Relaxed structures: Ba3LaO4

Biaxial strain was applied to Ba3LaO4 in the (001) plane. Positive strain is tensile. Indices refer to the conventional cell of the ordered crystal (C2/m). The atoms and the rest of the lattice relaxed, so that the only stress is the imposed one.

Ba3LaO4 (C2/m), relaxed in vdW-DF2 (VASP):
{"group": "C2/m", "cell": {"a": 13.071, "b": 3.899, "c": 6.842, "beta": 100.6}, "sites": [["Ba", "2a", 0, 0, 0], ["Ba", "4i", 0.2496, 0.5, 0.2504], ["La", "2d", 0, 0.5, 0.5], ["O", "4i", 0.1085, 0, 0.3944], ["O", "4i", 0.118, 0.5, 0.8428]]}

Ba3LaO4 (C2/m), relaxed in HISS (our DFT code):
{"group": "C2/m", "cell": {"a": 12.706, "b": 3.791, "c": 6.651, "beta": 100.74}, "sites": [["Ba", "2a", 0, 0, 0], ["Ba", "4i", 0.2488, 0.5, 0.2496], ["La", "2d", 0, 0.5, 0.5], ["O", "4i", 0.1085, 0, 0.3951], ["O", "4i", 0.1186, 0.5, 0.8433]]}

Ba3LaO4 (C2/m), relaxed in HSE06 (our DFT code):
{"group": "C2/m", "cell": {"a": 12.734, "b": 3.798, "c": 6.664, "beta": 100.73}, "sites": [["Ba", "2a", 0, 0, 0], ["Ba", "4i", 0.2496, 0.5, 0.2501], ["La", "2d", 0, 0.5, 0.5], ["O", "4i", 0.1081, 0, 0.3954], ["O", "4i", 0.1184, 0.5, 0.8426]]}

Ba3LaO4 (C2/m), relaxed in WC (SIESTA):
{"group": "C2/m", "cell": {"a": 12.657, "b": 3.782, "c": 6.632, "beta": 100.67}, "sites": [["Ba", "2a", 0, 0, 0], ["Ba", "4i", 0.2484, 0.5, 0.25], ["La", "2d", 0, 0.5, 0.5], ["O", "4i", 0.1089, 0, 0.3945], ["O", "4i", 0.119, 0.5, 0.8448]]}

Ba3LaO4 (C2/m), -1.5% biaxial strain in the (001) plane, relaxed in r2SCAN (our DFT code):
{"group": "C2/m", "cell": {"a": 12.572, "b": 3.748, "c": 6.76, "beta": 100.67}, "sites": [["Ba", "2a", 0, 0, 0], ["Ba", "4i", 0.2479, 0.5, 0.2494], ["La", "2d", 0, 0.5, 0.5], ["O", "4i", 0.1092, 0, 0.395], ["O", "4i", 0.1184, 0.5, 0.8427]]}

Ba3LaO4 (C2/m), -1.5% biaxial strain in the (001) plane, relaxed in PBEsol (our DFT code):
{"group": "C2/m", "cell": {"a": 12.438, "b": 3.71, "c": 6.692, "beta": 100.71}, "sites": [["Ba", "2a", 0, 0, 0], ["Ba", "4i", 0.2478, 0.5, 0.2493], ["La", "2d", 0, 0.5, 0.5], ["O", "4i", 0.1093, 0, 0.3952], ["O", "4i", 0.1185, 0.5, 0.8428]]}

Ba3LaO4 (C2/m), -1.5% biaxial strain in the (001) plane, relaxed in HISS (our DFT code):
{"group": "C2/m", "cell": {"a": 12.514, "b": 3.735, "c": 6.724, "beta": 100.64}, "sites": [["Ba", "2a", 0, 0, 0], ["Ba", "4i", 0.2479, 0.5, 0.2491], ["La", "2d", 0, 0.5, 0.5], ["O", "4i", 0.1094, 0, 0.3948], ["O", "4i", 0.1182, 0.5, 0.8427]]}

Ba3LaO4 (C2/m), -1.5% biaxial strain in the (001) plane, relaxed in HSE06 (our DFT code):
{"group": "C2/m", "cell": {"a": 12.543, "b": 3.741, "c": 6.736, "beta": 100.57}, "sites": [["Ba", "2a", 0, 0, 0], ["Ba", "4i", 0.2486, 0.5, 0.2497], ["La", "2d", 0, 0.5, 0.5], ["O", "4i", 0.1091, 0, 0.395], ["O", "4i", 0.1181, 0.5, 0.8421]]}

Ba3LaO4 (C2/m), -1.5% biaxial strain in the (001) plane, relaxed in WC (SIESTA):
{"group": "C2/m", "cell": {"a": 12.467, "b": 3.725, "c": 6.706, "beta": 100.74}, "sites": [["Ba", "2a", 0, 0, 0], ["Ba", "4i", 0.2474, 0.5, 0.2493], ["La", "2d", 0, 0.5, 0.5], ["O", "4i", 0.1098, 0, 0.3943], ["O", "4i", 0.1187, 0.5, 0.8443]]}

Ba3LaO4 (C2/m), -3% biaxial strain in the (001) plane, relaxed in r2SCAN (our DFT code):
{"group": "C2/m", "cell": {"a": 12.38, "b": 3.691, "c": 6.844, "beta": 100.74}, "sites": [["Ba", "2a", 0, 0, 0], ["Ba", "4i", 0.247, 0.5, 0.2488], ["La", "2d", 0, 0.5, 0.5], ["O", "4i", 0.1101, 0, 0.3952], ["O", "4i", 0.1178, 0.5, 0.8421]]}

Ba3LaO4 (C2/m), -3% biaxial strain in the (001) plane, relaxed in PBEsol (our DFT code):
{"group": "C2/m", "cell": {"a": 12.249, "b": 3.653, "c": 6.777, "beta": 100.86}, "sites": [["Ba", "2a", 0, 0, 0], ["Ba", "4i", 0.2468, 0.5, 0.2484], ["La", "2d", 0, 0.5, 0.5], ["O", "4i", 0.1104, 0, 0.3954], ["O", "4i", 0.118, 0.5, 0.8422]]}

Ba3LaO4 (C2/m), -3% biaxial strain in the (001) plane, relaxed in HISS (our DFT code):
{"group": "C2/m", "cell": {"a": 12.323, "b": 3.678, "c": 6.804, "beta": 100.67}, "sites": [["Ba", "2a", 0, 0, 0], ["Ba", "4i", 0.2469, 0.5, 0.2484], ["La", "2d", 0, 0.5, 0.5], ["O", "4i", 0.1103, 0, 0.3948], ["O", "4i", 0.1178, 0.5, 0.8422]]}

Ba3LaO4 (C2/m), -3% biaxial strain in the (001) plane, relaxed in HSE06 (our DFT code):
{"group": "C2/m", "cell": {"a": 12.351, "b": 3.684, "c": 6.816, "beta": 100.56}, "sites": [["Ba", "2a", 0, 0, 0], ["Ba", "4i", 0.2476, 0.5, 0.2491], ["La", "2d", 0, 0.5, 0.5], ["O", "4i", 0.1101, 0, 0.3951], ["O", "4i", 0.1176, 0.5, 0.8416]]}

Ba3LaO4 (C2/m), -3% biaxial strain in the (001) plane, relaxed in WC (SIESTA):
{"group": "C2/m", "cell": {"a": 12.277, "b": 3.669, "c": 6.787, "beta": 100.92}, "sites": [["Ba", "2a", 0, 0, 0], ["Ba", "4i", 0.2465, 0.5, 0.2485], ["La", "2d", 0, 0.5, 0.5], ["O", "4i", 0.1106, 0, 0.3946], ["O", "4i", 0.1182, 0.5, 0.8437]]}

Ba3LaO4 (C2/m), -4.5% biaxial strain in the (001) plane, relaxed in r2SCAN (our DFT code):
{"group": "C2/m", "cell": {"a": 12.189, "b": 3.634, "c": 6.935, "beta": 100.92}, "sites": [["Ba", "2a", 0, 0, 0], ["Ba", "4i", 0.2461, 0.5, 0.2479], ["La", "2d", 0, 0.5, 0.5], ["O", "4i", 0.1113, 0, 0.3958], ["O", "4i", 0.1172, 0.5, 0.8415]]}

Ba3LaO4 (C2/m), -4.5% biaxial strain in the (001) plane, relaxed in PBEsol (our DFT code):
{"group": "C2/m", "cell": {"a": 12.06, "b": 3.597, "c": 6.869, "beta": 101.09}, "sites": [["Ba", "2a", 0, 0, 0], ["Ba", "4i", 0.2457, 0.5, 0.2473], ["La", "2d", 0, 0.5, 0.5], ["O", "4i", 0.1116, 0, 0.3961], ["O", "4i", 0.1172, 0.5, 0.8415]]}

Ba3LaO4 (C2/m), -4.5% biaxial strain in the (001) plane, relaxed in vdW-DF2 (VASP):
{"group": "C2/m", "cell": {"a": 12.482, "b": 3.724, "c": 7.089, "beta": 100.44}, "sites": [["Ba", "2a", 0, 0, 0], ["Ba", "4i", 0.2471, 0.5, 0.2491], ["La", "2d", 0, 0.5, 0.5], ["O", "4i", 0.1113, 0, 0.3958], ["O", "4i", 0.1167, 0.5, 0.8409]]}

Ba3LaO4 (C2/m), -4.5% biaxial strain in the (001) plane, relaxed in HISS (our DFT code):
{"group": "C2/m", "cell": {"a": 12.133, "b": 3.621, "c": 6.893, "beta": 100.81}, "sites": [["Ba", "2a", 0, 0, 0], ["Ba", "4i", 0.246, 0.5, 0.2476], ["La", "2d", 0, 0.5, 0.5], ["O", "4i", 0.1114, 0, 0.3953], ["O", "4i", 0.1171, 0.5, 0.8415]]}

Ba3LaO4 (C2/m), -4.5% biaxial strain in the (001) plane, relaxed in HSE06 (our DFT code):
{"group": "C2/m", "cell": {"a": 12.16, "b": 3.627, "c": 6.904, "beta": 100.67}, "sites": [["Ba", "2a", 0, 0, 0], ["Ba", "4i", 0.2466, 0.5, 0.2483], ["La", "2d", 0, 0.5, 0.5], ["O", "4i", 0.1112, 0, 0.3957], ["O", "4i", 0.1169, 0.5, 0.8409]]}

Ba3LaO4 (C2/m), -4.5% biaxial strain in the (001) plane, relaxed in WC (SIESTA):
{"group": "C2/m", "cell": {"a": 12.088, "b": 3.612, "c": 6.876, "beta": 101.18}, "sites": [["Ba", "2a", 0, 0, 0], ["Ba", "4i", 0.2455, 0.5, 0.2474], ["La", "2d", 0, 0.5, 0.5], ["O", "4i", 0.1117, 0, 0.3953], ["O", "4i", 0.1175, 0.5, 0.8429]]}

Ba3LaO4 (C2/m), -4.5% biaxial strain in the (001) plane, other dimensions held, relaxed in r2SCAN (our DFT code):
{"group": "C2/m", "cell": {"a": 12.189, "b": 3.634, "c": 6.675, "beta": 100.23}, "sites": [["Ba", "2a", 0, 0, 0], ["Ba", "4i", 0.2453, 0.5, 0.2469], ["La", "2d", 0, 0.5, 0.5], ["O", "4i", 0.1112, 0, 0.3945], ["O", "4i", 0.1185, 0.5, 0.8434]]}

Ba3LaO4 (C2/m), -4.5% biaxial strain in the (001) plane, other dimensions held, relaxed in PBEsol (our DFT code):
{"group": "C2/m", "cell": {"a": 12.059, "b": 3.597, "c": 6.606, "beta": 100.23}, "sites": [["Ba", "2a", 0, 0, 0], ["Ba", "4i", 0.245, 0.5, 0.2464], ["La", "2d", 0, 0.5, 0.5], ["O", "4i", 0.1116, 0, 0.3949], ["O", "4i", 0.1184, 0.5, 0.8431]]}

Ba3LaO4 (C2/m), -4.5% biaxial strain in the (001) plane, other dimensions held, relaxed in HISS (our DFT code):
{"group": "C2/m", "cell": {"a": 12.133, "b": 3.621, "c": 6.64, "beta": 100.27}, "sites": [["Ba", "2a", 0, 0, 0], ["Ba", "4i", 0.2451, 0.5, 0.2465], ["La", "2d", 0, 0.5, 0.5], ["O", "4i", 0.1113, 0, 0.3942], ["O", "4i", 0.1185, 0.5, 0.8437]]}

Ba3LaO4 (C2/m), -4.5% biaxial strain in the (001) plane, other dimensions held, relaxed in HSE06 (our DFT code):
{"group": "C2/m", "cell": {"a": 12.161, "b": 3.627, "c": 6.654, "beta": 100.25}, "sites": [["Ba", "2a", 0, 0, 0], ["Ba", "4i", 0.2456, 0.5, 0.2471], ["La", "2d", 0, 0.5, 0.5], ["O", "4i", 0.1111, 0, 0.3944], ["O", "4i", 0.1184, 0.5, 0.8433]]}

Ba3LaO4 (C2/m), -4.5% biaxial strain in the (001) plane, other dimensions held, relaxed in WC (SIESTA):
{"group": "C2/m", "cell": {"a": 12.087, "b": 3.612, "c": 6.622, "beta": 100.19}, "sites": [["Ba", "2a", 0, 0, 0], ["Ba", "4i", 0.245, 0.5, 0.2467], ["La", "2d", 0, 0.5, 0.5], ["O", "4i", 0.1118, 0, 0.3943], ["O", "4i", 0.1185, 0.5, 0.844]]}
